Relaxed point defects in SrOF (C2/m)

Each is one defect in a periodic cell, named by the atoms that it adds and removes. Nearby atoms may have rearranged, and its site needn't be the most stable one. Unless it was free, the lattice is the bulk crystal's, which may come from another functional.

O in place of one Sr atom (F18O19Sr17, charge +1, atomic moments summing to 0.9 μB), loosely relaxed in r2SCAN:
54
Lattice="-6.8399 0 6.5487 -2.806 -6.6453 -6.5262 2.806 -6.6453 6.5262" pbc="T T T"
Sr -4.134 -6.643 -4.925
F -5.208 -6.64 -2.654
O -2.059 -5.912 -1.116
O -0.486 -5.877 -0.413
O -2.968 -5.523 -0.212
O -3.111 -4.049 -0.138
O -3.225 -9.6 -0.002
O -0.065 -10.324 0.073
O -3.35 -8.233 0.101
O -6.344 -7.404 0.078
O -0.107 -7.067 0.149
O -6.31 -5.923 0.071
O 0.005 -3.009 0.075
Sr -7.794 -8.843 1.649
Sr -1.363 -8.828 1.631
Sr -7.776 -4.449 1.575
Sr -4.545 -2.217 1.58
Sr -4.583 -11.123 1.652
Sr -4.63 -6.695 1.734
Sr -1.301 -4.445 1.678
F 0.942 -8.761 2.348
F -8.606 -6.619 2.327
F -2.168 -10.985 2.403
F 1.006 -4.581 2.379
F -5.102 -4.449 2.423
F -2.141 -2.307 2.356
F -5.319 -8.881 2.507
F -2.25 -6.626 2.469
F -7.494 -3.997 3.878
F -4.732 -11.055 4.13
F -7.795 -9.11 4.056
F -1.423 -8.862 4.129
F -1.411 -4.452 4.127
F -4.617 -2.23 4.065
F -4.682 -6.654 4.188
Sr -2.355 -11.081 4.849
Sr 1.022 -8.86 4.938
Sr 1.005 -4.515 4.935
Sr -5.424 -4.373 4.925
Sr -2.275 -2.195 4.864
Sr -5.584 -8.839 5.002
Sr -2.276 -6.66 5.009
O -6.799 -11.801 6.506
O -3.581 -9.631 6.512
O -0.383 -7.415 6.522
O -3.548 -3.672 6.539
O -6.786 -1.517 6.517
O -3.658 -8.138 6.575
O -0.412 -5.917 6.568
O -3.665 -5.159 6.594
Sr -4.835 -6.688 8.218
F -2.534 -6.683 8.998
F -4.956 -6.681 10.651
Sr -2.539 -6.682 11.516

O in place of one F atom (F17O19Sr18, charge -1), relaxed in r2SCAN:
54
Lattice="-6.8399 0 6.5487 -2.806 -6.6453 -6.5262 2.806 -6.6453 6.5262" pbc="T T T"
Sr -4.069 -6.645 -4.913
O -1.805 -6.65 -4.062
F -4.396 -6.648 -2.406
Sr -1.85 -6.645 -1.686
O -0.008 -10.321 0.015
O -3.225 -9.621 0.005
O -3.21 -8.12 -0.019
O -6.402 -7.395 -0.015
O -6.402 -5.896 -0.015
O -3.212 -5.174 -0.017
O -3.226 -3.673 0.005
O -0.008 -2.972 0.019
Sr -1.366 -8.864 1.549
Sr -4.582 -11.077 1.583
Sr -7.832 -8.745 1.641
Sr -4.595 -6.646 1.571
Sr -7.837 -4.551 1.643
Sr -1.369 -4.434 1.55
Sr -4.58 -2.217 1.582
F 1.014 -8.859 2.446
F -2.181 -6.649 2.449
F 1.013 -4.434 2.447
F -2.182 -11.058 2.453
F -5.35 -8.859 2.467
F -5.351 -4.432 2.466
F -2.181 -2.237 2.452
F -4.65 -11.077 4.081
F -1.463 -8.849 4.071
F -4.636 -6.648 4.093
F -1.459 -4.446 4.071
F -4.653 -2.216 4.078
F -7.82 -8.946 4.15
F -7.818 -4.346 4.151
Sr -2.251 -11.075 4.954
Sr -5.467 -8.871 4.982
Sr 0.954 -8.85 4.952
Sr -2.254 -6.645 4.968
Sr -5.465 -4.424 4.982
Sr 0.957 -4.446 4.954
Sr -2.254 -2.224 4.955
O -6.835 -11.814 6.453
O -3.616 -9.615 6.544
O -3.616 -8.112 6.54
O -6.835 -7.395 6.535
O -0.413 -7.398 6.535
O -6.834 -5.898 6.533
O -0.413 -5.899 6.534
O -3.618 -5.183 6.541
O -3.618 -3.681 6.544
O -6.834 -1.48 6.452
Sr -5.007 -6.647 8.106
F -2.601 -6.649 8.988
F -5.075 -6.648 10.599
Sr -2.645 -6.645 11.496

O in place of one F atom (F17O19Sr18, charge -3), relaxed in r2SCAN:
54
Lattice="-6.8399 0 6.5487 -2.806 -6.6453 -6.5262 2.806 -6.6453 6.5262" pbc="T T T"
Sr -4.097 -6.706 -4.929
O -1.85 -6.68 -4.028
F -4.406 -6.674 -2.452
F -1.053 -4.358 -2.31
Sr -1.799 -6.703 -1.672
Sr -8.037 -6.619 -1.409
O -3.196 -8.115 -0.073
O -3.187 -5.184 -0.061
O -3.216 -9.616 -0.023
O -6.404 -7.667 0.003
O 0.002 -7.402 0.011
O -0.004 -5.904 0.016
O -6.414 -5.206 0.013
O -3.202 -3.679 -0.031
O -0.029 -10.314 0.055
O -0.022 -2.951 0.057
Sr -4.789 -6.622 1.429
Sr -4.59 -11.081 1.549
Sr -1.408 -8.807 1.533
Sr -7.761 -8.749 1.62
Sr -1.401 -4.438 1.563
Sr -7.951 -4.531 1.756
F -2.09 -11.061 2.349
F -2.258 -6.633 2.418
F -2.245 -2.26 2.421
F -5.219 -8.877 2.532
F 0.976 -8.842 2.487
F 0.998 -4.422 2.451
F -5.47 -4.434 2.557
F -4.536 -11.08 3.994
F -1.429 -8.82 4.028
F -4.738 -6.61 4.043
F -4.738 -2.242 4.018
F -1.442 -4.451 4.065
F -7.705 -8.958 4.17
Sr -2.128 -11.068 4.827
Sr 0.988 -4.439 4.941
Sr 0.988 -8.797 4.966
Sr -2.332 -6.653 4.993
Sr -5.465 -4.415 5.019
Sr -2.334 -2.225 4.981
Sr -5.269 -8.906 5.126
O -6.844 -11.809 6.476
O -3.625 -10.307 6.547
O -3.617 -7.852 6.545
O -0.405 -7.409 6.512
O -0.398 -5.909 6.508
O -3.622 -5.184 6.543
O -6.825 -1.461 6.458
O -3.633 -3.666 6.565
Sr -1.979 -8.894 7.97
Sr -4.93 -6.653 8.08
F -2.525 -6.62 9.06
F -5.05 -6.628 10.615

O in place of one F atom (F17O19Sr18, charge -4, atomic moments summing to 1 μB), loosely relaxed in r2SCAN:
54
Lattice="-6.8399 0 6.5487 -2.806 -6.6453 -6.5262 2.806 -6.6453 6.5262" pbc="T T T"
Sr -4.103 -6.647 -4.917
O -1.849 -6.649 -4.039
F -4.386 -6.648 -2.433
Sr -1.79 -6.644 -1.685
O -3.193 -9.601 -0.042
O -3.193 -8.098 -0.035
O -6.409 -7.457 -0.003
O -0.027 -7.398 0.025
O -0.026 -5.897 0.025
O -6.409 -5.838 -0.003
O -3.195 -5.198 -0.033
O -3.193 -3.694 -0.043
O -0.045 -10.341 0.071
O -0.046 -2.951 0.072
Sr -1.399 -8.867 1.558
Sr -4.664 -6.646 1.553
Sr -1.4 -4.428 1.556
Sr -7.8 -8.738 1.651
Sr -7.801 -4.56 1.653
F -2.174 -11.057 2.395
F -2.202 -6.647 2.421
F -2.174 -2.237 2.396
F 0.986 -8.881 2.472
F 0.984 -4.411 2.473
F -5.282 -8.832 2.57
F -5.284 -4.462 2.57
F -4.691 -11.111 3.967
F -1.43 -8.865 4.048
F -4.681 -6.646 4.04
F -1.429 -4.428 4.049
F -4.693 -2.183 3.966
F -7.771 -8.944 4.197
F -7.77 -4.348 4.197
Sr -2.289 -11.096 4.942
Sr -2.29 -2.198 4.942
Sr 0.977 -8.861 4.954
Sr -2.308 -6.647 4.997
Sr 0.98 -4.435 4.952
Sr -5.261 -8.923 5.161
Sr -5.263 -4.372 5.161
O -6.841 -11.828 6.449
O -6.839 -1.465 6.447
O -3.624 -7.822 6.539
O -0.379 -7.399 6.505
O -0.378 -5.896 6.502
O -3.625 -5.47 6.536
O -3.635 -10.149 6.554
O -3.635 -3.146 6.554
Sr -2.001 -8.908 7.925
Sr -2.003 -4.388 7.928
Sr -4.954 -6.644 8.075
F -2.592 -6.649 9.047
F -5.078 -6.649 10.627
Sr -2.568 -6.645 11.519

F in place of one Sr atom (F19O18Sr17, charge -1), relaxed in r2SCAN:
54
Lattice="-6.8399 0 6.5487 -2.806 -6.6453 -6.5262 2.806 -6.6453 6.5262" pbc="T T T"
Sr -4.162 -6.624 -4.918
F -1.811 -6.634 -4.212
F -5.161 -6.644 -2.612
F -1.762 -7.557 -0.363
O -3.246 -9.795 -0.051
O -3.225 -3.565 -0.012
O -6.386 -7.379 0.067
O -6.408 -5.883 0.077
O -3.327 -5.04 0.133
O -3.575 -8.482 0.316
Sr -1.38 -4.464 1.5
Sr -4.558 -11.07 1.632
Sr -7.796 -8.829 1.618
Sr -1.339 -8.831 1.556
Sr -4.538 -6.605 1.6
Sr -7.801 -4.442 1.63
Sr -4.539 -2.206 1.589
F -2.11 -10.992 2.434
F 0.999 -8.744 2.402
F 0.99 -4.5 2.427
F -5.327 -4.406 2.445
F -2.089 -2.269 2.407
F -5.334 -8.843 2.476
F -2.141 -6.648 2.463
F -7.652 -9.18 3.966
F -1.452 -4.447 4.04
F -7.686 -4.158 4.007
F -4.633 -11.044 4.112
F -1.432 -8.824 4.087
F -4.576 -6.621 4.085
F -4.63 -2.223 4.082
Sr -5.485 -8.849 4.922
Sr 1.005 -4.456 4.93
Sr -5.46 -4.412 4.925
Sr -2.256 -2.213 4.896
Sr -2.211 -11.084 4.959
Sr 0.993 -8.844 4.955
Sr -2.233 -6.624 4.973
O -6.648 -7.158 6.391
O -6.805 -11.807 6.512
O -3.608 -9.577 6.542
O -0.396 -7.385 6.543
O -3.594 -3.662 6.544
O -6.813 -1.458 6.515
O -6.819 -10.31 6.578
O -3.645 -8.088 6.575
O -0.401 -5.886 6.552
O -6.609 -5.82 6.632
O -3.6 -5.158 6.571
O -6.806 -2.958 6.561
Sr -4.858 -6.614 8.233
F -2.536 -6.633 9.006
F -4.975 -6.643 10.66
Sr -2.539 -6.632 11.513

F in place of one Sr atom (F19O18Sr17, charge -3), relaxed in r2SCAN:
54
Lattice="-6.8399 0 6.5487 -2.806 -6.6453 -6.5262 2.806 -6.6453 6.5262" pbc="T T T"
Sr -4.111 -6.646 -4.757
F -5.947 -6.65 -2.969
F -3.619 -6.643 -2.007
Sr -4.902 -8.691 -1.602
Sr -4.903 -4.598 -1.598
O -3.055 -9.72 -0.156
O -3.039 -3.593 -0.17
O -6.368 -7.398 0.03
O -6.365 -5.899 0.028
O -3.614 -8.647 0.678
O -3.63 -4.613 0.706
Sr -1.298 -8.809 1.48
Sr -1.296 -4.487 1.483
Sr -4.447 -10.979 1.569
Sr -7.774 -8.833 1.635
Sr -7.772 -4.455 1.633
Sr -4.443 -2.307 1.568
Sr -4.575 -6.646 1.651
F -8.519 -6.645 2.291
F -1.966 -10.988 2.434
F -2.133 -6.646 2.425
F -1.959 -2.303 2.431
F -5.496 -8.769 2.572
F -5.497 -4.532 2.572
F -1.359 -8.819 4.041
F -1.358 -4.471 4.04
F -4.622 -10.975 4.07
F -7.729 -9.097 4.055
F -4.496 -6.647 4.142
F -7.728 -4.194 4.051
F -4.627 -2.32 4.066
Sr 1.053 -8.816 4.947
Sr 1.055 -4.479 4.947
Sr -5.481 -8.826 5.008
Sr -2.145 -6.644 4.997
Sr -5.486 -4.467 5.005
O -6.761 -11.868 6.513
O -3.528 -9.659 6.523
O -3.507 -8.155 6.536
O -3.51 -5.134 6.534
O -3.531 -3.63 6.522
O -6.763 -1.426 6.513
O -6.768 -10.366 6.571
O -6.714 -7.39 6.612
O -0.309 -7.397 6.576
O -6.718 -5.903 6.618
O -0.311 -5.895 6.578
O -6.771 -2.928 6.57
Sr -4.908 -6.647 8.084
F -2.659 -6.64 8.884
F -5.761 -8.812 8.971
F -5.758 -4.478 8.97
F -4.977 -6.649 10.591
Sr -2.475 -6.649 11.384

F in place of one Sr atom (F19O18Sr17, charge -2, atomic moments summing to 0.9 μB), loosely relaxed in r2SCAN:
54
Lattice="-6.8399 0 6.5487 -2.806 -6.6453 -6.5262 2.806 -6.6453 6.5262" pbc="T T T"
Sr -4.063 -6.647 -4.773
F -6.077 -6.659 -3.087
F -3.676 -6.652 -2.341
Sr -4.907 -8.672 -1.619
Sr -4.913 -4.631 -1.645
O -3.165 -9.707 0.017
O -6.33 -7.384 0.036
O -6.324 -5.889 0.034
O -3.204 -3.603 0.027
O -3.333 -8.279 0.298
O -3.301 -5.03 0.26
Sr -7.722 -8.869 1.609
Sr -1.322 -8.837 1.564
Sr -4.532 -6.647 1.641
Sr -7.709 -4.422 1.614
Sr -1.322 -4.447 1.59
Sr -4.499 -11.143 1.658
Sr -4.499 -2.119 1.698
F -8.397 -6.644 2.198
F -2.012 -11.006 2.427
F 1.033 -8.792 2.441
F 1.023 -4.491 2.447
F -2.023 -2.287 2.441
F -5.295 -8.866 2.485
F -2.087 -6.643 2.499
F -5.27 -4.417 2.485
F -7.64 -9.136 4.012
F -7.644 -4.158 4.012
F -4.635 -10.999 4.136
F -1.389 -8.857 4.099
F -4.541 -6.649 4.122
F 1.772 -6.647 4.132
F -1.393 -4.438 4.109
F -4.663 -2.287 4.155
Sr 1.022 -8.857 4.981
Sr -5.429 -8.843 4.966
Sr -2.178 -6.646 5.014
Sr -5.435 -4.454 4.981
Sr 1.026 -4.435 4.984
O -6.756 -11.794 6.534
O -3.506 -9.592 6.545
O -6.765 -7.356 6.55
O -6.772 -1.496 6.534
O -6.76 -10.296 6.591
O -3.587 -8.103 6.599
O -0.34 -7.405 6.589
O -6.8 -5.94 6.579
O -0.338 -5.909 6.584
O -3.58 -5.198 6.589
O -3.534 -3.695 6.55
O -6.791 -2.996 6.597
Sr -4.981 -6.633 8.19
F -2.795 -6.633 8.997
Sr -2.502 -6.641 11.466

F in place of one O atom (F19O17Sr18, charge +1), relaxed in r2SCAN:
54
Lattice="-6.8399 0 6.5487 -2.806 -6.6453 -6.5262 2.806 -6.6453 6.5262" pbc="T T T"
Sr -4.243 -6.726 -4.872
F -1.833 -6.582 -4.107
F -4.298 -6.664 -2.41
Sr -1.859 -6.661 -1.564
F -0.011 -11.877 0.002
O -3.166 -9.622 -0.012
O -3.22 -8.125 0.018
O -0.007 -7.474 0.014
O -6.427 -7.372 0.009
O -6.519 -5.877 0.045
O -3.228 -5.179 -0.01
O -3.219 -3.681 -0.017
O -0.002 -2.895 0.002
Sr -1.373 -4.437 1.54
Sr -4.564 -11.075 1.58
Sr -7.792 -8.836 1.584
Sr -1.423 -8.818 1.641
Sr -4.575 -6.628 1.57
Sr -4.572 -2.235 1.563
Sr -7.708 -4.398 1.709
F -2.134 -11.091 2.448
F -5.358 -8.848 2.437
F 1.015 -4.425 2.398
F 1.008 -8.87 2.459
F -2.187 -6.63 2.468
F -5.384 -4.429 2.485
F -2.193 -2.248 2.472
F -4.707 -11.084 4.103
F -7.846 -8.868 4.093
F -1.479 -8.853 4.114
F -4.65 -6.628 4.077
F -7.856 -4.424 4.15
F -1.45 -4.43 4.061
F -4.647 -2.241 4.075
Sr 0.872 -4.397 4.839
Sr -5.42 -8.813 4.912
Sr -2.28 -11.077 4.972
Sr 0.954 -8.835 4.968
Sr -2.261 -6.628 4.976
Sr -5.462 -4.433 5.005
Sr -2.264 -2.236 4.984
O -3.619 -8.121 6.531
O -0.413 -7.376 6.54
O -6.829 -5.971 6.533
O -0.321 -5.88 6.502
O -6.838 -1.391 6.546
O -6.834 -10.377 6.553
O -3.673 -9.618 6.565
O -3.608 -5.179 6.555
O -3.621 -3.681 6.566
Sr -4.982 -6.658 8.113
F -2.542 -6.663 8.957
F -5.008 -6.583 10.653
Sr -2.598 -6.718 11.419

F in place of one O atom (F19O17Sr18, charge -1), relaxed in r2SCAN:
54
Lattice="-6.8399 0 6.5487 -2.806 -6.6453 -6.5262 2.806 -6.6453 6.5262" pbc="T T T"
Sr -4.212 -6.725 -4.894
F -1.825 -6.63 -4.074
F -1.105 -8.789 -2.49
F -4.292 -6.652 -2.404
Sr -1.842 -6.598 -1.562
Sr -1.641 -11.022 -1.384
F -0.009 -12.432 0.01
O -0.007 -9.929 0.01
O -3.227 -8.084 0.015
O -6.444 -7.403 0.017
O -0.008 -7.24 0.01
O -6.469 -5.901 -0.015
O -0.007 -5.728 0.008
O -3.243 -5.17 0.027
O -3.223 -3.671 0.018
O -0.007 -3.088 0.008
O -0.007 -1.586 0.008
O -3.242 -9.584 0.06
Sr -4.584 -11.053 1.604
Sr -7.83 -8.871 1.599
Sr -1.329 -8.811 1.552
Sr -4.627 -6.628 1.587
Sr -1.37 -4.428 1.628
Sr -4.628 -2.238 1.575
F -5.443 -4.424 2.429
F -2.175 -11.094 2.47
F -5.426 -8.848 2.46
F -2.215 -6.604 2.481
F 1.064 -4.416 2.541
F -2.219 -2.243 2.492
F -7.919 -4.413 4.023
F -4.686 -11.093 4.095
F -1.425 -8.851 4.105
F -4.639 -6.603 4.081
F -1.407 -4.421 4.138
F -4.631 -2.243 4.073
Sr -5.484 -4.426 4.937
Sr -2.273 -11.059 4.961
Sr 0.979 -8.871 4.965
Sr -5.525 -8.81 5.012
Sr -2.229 -6.627 4.973
Sr -2.229 -2.235 4.994
O -3.609 -9.584 6.504
O -3.625 -8.084 6.55
O -0.412 -7.402 6.548
O -3.612 -5.17 6.539
O -3.631 -3.671 6.545
O -0.388 -5.9 6.579
Sr -5.206 -11.02 7.948
Sr -5.01 -6.6 8.126
F -2.559 -6.651 8.966
F -5.75 -8.789 9.056
F -5.028 -6.633 10.636
Sr -2.641 -6.724 11.458

F in place of one O atom (F19O17Sr18, charge -3), loosely relaxed in r2SCAN:
54
Lattice="-6.8399 0 6.5487 -2.806 -6.6453 -6.5262 2.806 -6.6453 6.5262" pbc="T T T"
Sr -4.257 -6.793 -4.903
F -1.871 -6.652 -4.032
F -1.071 -8.798 -2.489
F -1.181 -4.411 -2.462
F -4.258 -6.673 -2.439
Sr -1.81 -6.645 -1.545
Sr -1.616 -11.013 -1.398
Sr -8.056 -6.676 -1.446
F -0.032 -12.432 0.046
O -0.034 -9.904 0.013
O -3.236 -9.571 0.041
O -3.22 -8.071 -0.016
O -6.442 -7.671 0.015
O -0.004 -7.236 0.028
O -0.016 -5.723 0.022
O -6.479 -5.2 0.009
O -3.216 -5.165 -0.004
O -3.199 -3.662 -0.012
O -0.019 -3.087 0.027
O -0.017 -1.587 0.063
Sr -4.829 -6.591 1.444
Sr -1.361 -8.753 1.532
Sr -4.583 -11.062 1.557
Sr -7.754 -8.869 1.574
Sr -1.398 -4.429 1.638
F -2.052 -11.095 2.363
F -5.348 -8.879 2.537
F 1.036 -8.759 2.538
F -2.273 -6.592 2.459
F -5.517 -4.423 2.528
F 1.046 -4.424 2.55
F -2.298 -2.271 2.478
F -4.548 -11.085 3.998
F -4.737 -6.6 4.013
F -4.743 -2.246 4.017
F -1.387 -8.83 4.059
F -1.397 -4.425 4.138
Sr -2.141 -11.06 4.848
Sr 1.022 -8.818 4.975
Sr -2.306 -6.642 4.992
Sr -5.458 -4.425 4.972
Sr -2.309 -2.228 5.014
Sr -5.32 -8.849 5.15
O -3.641 -10.3 6.542
O -0.403 -7.415 6.509
O -3.609 -5.181 6.541
O -3.628 -3.667 6.548
O -3.613 -7.824 6.555
O -0.369 -5.914 6.551
Sr -2.024 -8.911 7.971
Sr -5.366 -11.02 8.062
Sr -4.931 -6.613 8.101
F -2.454 -6.626 9.041
F -4.93 -6.619 10.661
